Relaxed structures: Pmmn Ag3Sn(100) on Fm-3m DyH2(110)

3 cells of Ag3Sn(100) on 5 of DyH2(110), with [001] along [001]; the film is strained by +1.1% and +0.1% in the plane and −0.4% along its normal. The learned potential PET-MAD placed the film on the substrate, for up to three pairs of terminations. DFT then relaxed up to 6 Å on each side of the interface, with the rest of the substrate held and the rest of the film rigid, and the same atoms of each slab alone.

The interface (45 Ag, 35 Dy, 70 H and 15 Sn atoms), relaxed in r2SCAN+rVV10:
165
Lattice="0 5.1682 0 -18.2725 0 0 0 0 38.4" pbc="T T F"
H -16.438 1.234 7.413
H -12.783 1.234 7.413
H -9.129 1.234 7.413
H -5.474 1.234 7.413
H -1.82 1.234 7.413
H -16.434 3.935 7.412
H -12.78 3.935 7.412
H -9.125 3.935 7.412
H -5.471 3.935 7.412
H -1.816 3.935 7.412
Dy -18.262 5.166 7.726
Dy -14.608 5.166 7.726
Dy -10.953 5.166 7.726
Dy -7.299 5.166 7.726
Dy -3.644 5.166 7.726
Dy -16.441 2.584 9.337
Dy -12.787 2.584 9.337
Dy -9.132 2.584 9.337
Dy -5.478 2.584 9.337
Dy -1.823 2.584 9.337
H -18.268 1.304 9.389
H -14.614 1.304 9.389
H -10.96 1.304 9.389
H -7.305 1.304 9.389
H -3.651 1.304 9.389
H -14.616 3.865 9.392
H -10.962 3.865 9.392
H -7.307 3.865 9.392
H -3.653 3.865 9.392
H 0.002 3.865 9.392
H -16.446 1.314 11.224
H -12.791 1.314 11.224
H -9.137 1.314 11.224
H -5.483 1.314 11.224
H -1.828 1.314 11.224
H -16.445 3.856 11.221
H -12.791 3.856 11.221
H -9.136 3.856 11.221
H -5.482 3.856 11.221
H -1.827 3.856 11.221
Dy -14.617 5.168 11.237
Dy -10.962 5.168 11.237
Dy -7.308 5.168 11.237
Dy -3.653 5.168 11.237
Dy 0.001 5.168 11.237
H -14.618 1.292 13.062
H -10.963 1.292 13.062
H -7.309 1.292 13.062
H -3.655 1.292 13.062
H 0 1.292 13.062
Dy -16.445 2.584 13.062
Dy -12.791 2.584 13.062
Dy -9.136 2.584 13.062
Dy -5.482 2.584 13.062
Dy -1.827 2.584 13.062
H -14.618 3.876 13.062
H -10.963 3.876 13.062
H -7.309 3.876 13.062
H -3.655 3.876 13.062
H 0 3.876 13.062
Dy -14.62 0.001 14.86
Dy -3.652 0.001 14.862
Dy -0.001 0.003 14.877
H -16.447 1.284 14.891
H -12.791 1.28 14.89
H -9.137 1.289 14.9
H -5.482 1.28 14.891
H -1.827 1.287 14.896
H -16.448 3.889 14.891
H -12.792 3.89 14.887
H -9.137 3.879 14.906
H -5.481 3.89 14.889
H -1.826 3.887 14.895
Dy -10.958 5.167 14.871
Dy -7.316 5.167 14.872
H -14.628 1.288 16.735
H -10.97 1.279 16.748
H -3.647 1.288 16.738
Dy -16.457 2.591 16.724
Dy -12.793 2.586 16.713
Dy -9.137 2.576 16.742
Dy -5.483 2.586 16.717
Dy -1.815 2.591 16.736
H -14.633 3.881 16.734
H -3.643 3.88 16.736
H -7.305 1.277 16.751
H -0.001 1.279 16.753
H -10.951 3.879 16.763
H -7.324 3.88 16.765
H 0 3.903 16.759
H -16.45 1.191 18.346
H -12.814 1.196 18.347
H -5.463 1.192 18.345
H -1.826 1.189 18.35
H -12.822 4.048 18.254
H -5.455 4.046 18.256
H -9.138 1.163 18.37
H -16.452 3.984 18.356
H -1.824 3.99 18.353
H -9.14 3.92 18.503
Dy -14.652 0.004 18.561
Dy -10.999 0.005 18.58
Dy -7.276 0.003 18.587
Dy -3.627 0.004 18.565
Dy -0.003 0.01 18.639
Ag -9.18 3.146 20.745
Sn -6.12 2.842 20.859
Sn -12.233 2.856 20.855
Sn -0.058 2.741 20.978
Ag -15.182 2.799 21.07
Ag -3.172 2.788 21.077
Ag -16.615 0.183 21.269
Ag -13.602 0.238 21.342
Ag -4.756 0.224 21.33
Ag -1.726 0.175 21.265
Ag -10.611 0.468 21.437
Ag -7.763 0.469 21.432
Ag -16.814 3.529 23.534
Ag -1.543 3.529 23.54
Ag -10.712 3.583 23.479
Ag -7.644 3.581 23.471
Ag -0.041 0.95 23.555
Ag -13.696 3.583 23.586
Ag -4.66 3.578 23.587
Sn -15.255 0.993 23.67
Ag -12.222 1.018 23.701
Ag -6.136 1.014 23.694
Sn -3.103 0.987 23.664
Sn -9.18 1.055 23.783
Ag -16.79 0.16 26.014
Ag -13.752 0.166 26.013
Ag -10.699 0.16 26.014
Ag -7.661 0.166 26.013
Ag -4.609 0.16 26.014
Ag -1.57 0.166 26.013
Ag -15.264 2.791 26.013
Sn -12.223 2.78 26.013
Ag -9.173 2.791 26.013
Sn -6.133 2.78 26.013
Ag -3.082 2.791 26.013
Sn -0.042 2.78 26.013
Sn -15.27 0.996 28.392
Sn -9.179 0.996 28.392
Sn -3.088 0.996 28.392
Ag -12.223 1.052 28.39
Ag -6.132 1.052 28.39
Ag -0.041 1.052 28.39
Ag -16.842 3.605 28.404
Ag -13.696 3.606 28.407
Ag -10.751 3.605 28.404
Ag -7.605 3.606 28.407
Ag -4.66 3.605 28.404
Ag -1.515 3.606 28.407
Ag -16.824 0.19 30.723
Ag -13.714 0.19 30.725
Ag -10.733 0.19 30.723
Ag -7.623 0.19 30.725
Ag -4.642 0.19 30.723
Ag -1.532 0.19 30.725
Ag -15.271 2.816 30.731
Ag -9.18 2.816 30.731
Ag -3.089 2.816 30.731
Sn -12.224 2.808 30.989
Sn -6.133 2.808 30.989
Sn -0.042 2.808 30.989

The strained slab of Pmmn Ag3Sn(100) alone (45 Ag and 15 Sn atoms), relaxed in r2SCAN+rVV10:
60
Lattice="0 5.1682 0 -18.2725 0 0 0 0 23.04" pbc="T T F"
Sn -12.223 2.795 6.614
Sn -6.133 2.795 6.614
Sn -0.042 2.795 6.614
Ag -16.829 0.189 6.768
Ag -13.708 0.19 6.768
Ag -10.737 0.189 6.768
Ag -7.619 0.189 6.768
Ag -4.648 0.189 6.768
Ag -1.527 0.19 6.768
Ag -15.268 2.826 6.797
Ag -9.178 2.825 6.796
Ag -3.088 2.825 6.797
Sn -15.27 0.975 9.106
Ag -12.223 1.037 9.144
Sn -9.179 0.975 9.107
Ag -6.133 1.037 9.144
Sn -3.088 0.975 9.107
Ag -0.042 1.037 9.144
Ag -16.84 3.605 9.131
Ag -13.697 3.606 9.131
Ag -10.749 3.606 9.131
Ag -7.607 3.606 9.131
Ag -4.659 3.605 9.131
Ag -1.516 3.606 9.13
Ag -16.791 0.158 11.52
Ag -13.752 0.164 11.52
Ag -10.7 0.158 11.52
Ag -7.661 0.164 11.52
Ag -4.609 0.158 11.52
Ag -1.571 0.164 11.52
Ag -15.264 2.789 11.52
Sn -12.224 2.778 11.519
Ag -9.173 2.789 11.52
Sn -6.133 2.778 11.519
Ag -3.082 2.789 11.52
Sn -0.042 2.778 11.519
Sn -15.27 0.995 13.899
Ag -12.223 1.05 13.896
Sn -9.179 0.995 13.899
Ag -6.132 1.05 13.896
Sn -3.089 0.995 13.899
Ag -0.041 1.05 13.896
Ag -16.842 3.603 13.91
Ag -13.697 3.604 13.913
Ag -10.751 3.603 13.91
Ag -7.606 3.604 13.913
Ag -4.66 3.603 13.91
Ag -1.515 3.604 13.913
Ag -16.824 0.188 16.229
Ag -13.714 0.188 16.231
Ag -10.733 0.188 16.229
Ag -7.623 0.188 16.231
Ag -4.642 0.188 16.229
Ag -1.533 0.188 16.231
Ag -15.271 2.814 16.237
Ag -9.18 2.814 16.237
Ag -3.089 2.814 16.237
Sn -12.224 2.807 16.496
Sn -6.133 2.807 16.496
Sn -0.042 2.807 16.496
